Relaxed surfaces of Mn2VAl (Fm-3m)

Miller indices refer to the conventional cell with roughly a = 6.1 Å. A slab's termination, or an adsorbate's site, needn't be the most stable one. Unless it was free, the lattice is the bulk crystal's, which may come from another functional.

A (100) slab (3 Al, 6 Mn and 3 V atoms, net moment 9.4 μB), relaxed in RPBE with the first 6 atoms held:
12
Lattice="4.1457 0 0 0 4.1457 0 0 0 21.8886" pbc="T T F"
Mn 2.073 0 5.807
Mn 0 2.073 5.807
Al 0 0 7.448
V 2.073 2.073 7.459
Mn 2.073 0 8.961
Mn 0 2.073 8.961
V 0 0 10.426
Al 2.073 2.073 10.442
Mn 2.073 0 11.94
Mn 0 2.073 11.94
V 2.073 2.073 13.19
Al 0 0 13.359
